Relaxed point defects in Co2SiO4 (Fd-3m)

Each is one defect in a periodic cell, named by the atoms that it adds and removes. Nearby atoms may have rearranged, and its site needn't be the most stable one. Unless it was free, the lattice is the bulk crystal's, which may come from another functional.

One O vacancy (Co24O47Si12, net moment 72 μB), relaxed in r2SCAN+U:
83
Lattice="-4.0697 8.1525 -4.0697 8.1478 -4.0763 -4.0781 12.2173 -16.3136 -12.2344" pbc="T T T"
O 14.204 -10.274 -18.405
Si 15.272 -13.249 -17.328
Si 11.201 -9.189 -17.322
O 16.228 -14.208 -16.379
O 14.311 -12.296 -16.373
O 12.141 -10.167 -16.376
O 10.251 -8.224 -16.369
Co 14.259 -10.211 -16.308
O 14.201 -14.353 -14.33
Co 14.252 -12.24 -14.289
O 10.133 -10.276 -14.33
Co 12.228 -10.196 -14.267
Co 10.189 -8.16 -14.268
O 12.287 -8.099 -14.333
Co 8.155 -6.122 -14.27
O 16.228 -16.385 -14.208
O 12.147 -12.295 -14.239
O 8.088 -8.216 -14.207
O 10.26 -6.041 -14.206
Si 11.198 -13.247 -13.265
O 12.149 -14.204 -12.315
O 10.247 -12.294 -12.3
O 8.087 -1.978 -12.302
Co 14.26 -14.274 -12.237
O 14.202 -12.182 -12.178
O 12.294 -10.267 -12.166
Co 10.187 -10.195 -12.232
O 10.134 -8.097 -12.17
O 8.22 -6.19 -12.164
Co 8.153 -4.086 -12.231
O 6.049 -4.03 -12.167
Si 13.246 -11.224 -11.217
Si 9.171 -7.145 -11.21
Si 5.097 -3.066 -11.211
O 12.286 -12.183 -10.261
O 8.211 -8.104 -10.256
O 10.129 -6.195 -10.252
O 6.058 -2.112 -10.256
Co 10.185 -12.237 -10.197
Co 8.149 -10.2 -10.196
O 10.246 -10.121 -10.136
O 6.17 -6.042 -10.133
O 8.09 -4.138 -10.133
O 4.045 -0.06 -10.116
Co 6.131 -0.016 -10.083
Si 11.2 -9.167 -9.175
Si 7.127 -5.09 -9.172
Si 3.069 -1.014 -9.17
Co 8.166 -8.161 -8.15
O 10.25 -8.216 -8.21
O 8.081 -6.051 -8.225
Co 4.09 -4.077 -8.156
O 6.179 -4.124 -8.217
O 4.045 -1.958 -8.225
Co 6.135 -1.938 -8.175
O 2.108 -0.062 -8.215
Co 2.044 2.035 -8.155
O 8.215 -10.265 -8.093
Co 10.188 -6.133 -8.148
O 4.149 1.969 -8.085
Si 5.124 0.988 -7.156
O 6.056 -6.199 -6.18
O 8.215 -4.021 -6.175
O 4.141 0.048 -6.177
O 0.072 4.129 -6.176
Co 8.145 -6.112 -6.126
O 4.015 -4.134 -6.055
Co 6.117 -4.071 -6.13
Co 4.077 -2.044 -6.114
O 6.177 -1.947 -6.09
Co 2.041 -0.006 -6.113
Co 0.01 2.031 -6.125
O 2.103 2.111 -6.057
Co 4.077 0 -4.077
Co -0.095 4.058 -4.094
O 6.051 -4.016 -4.025
O 4.147 -2.105 -4.01
O 1.977 0.048 -4.008
O 0.074 1.97 -4.006
Si 5.098 -3.062 -3.06
Si 1.025 1.012 -3.052
O 2.099 -2 -1.965
Co 0.003 -0.002 -0.001
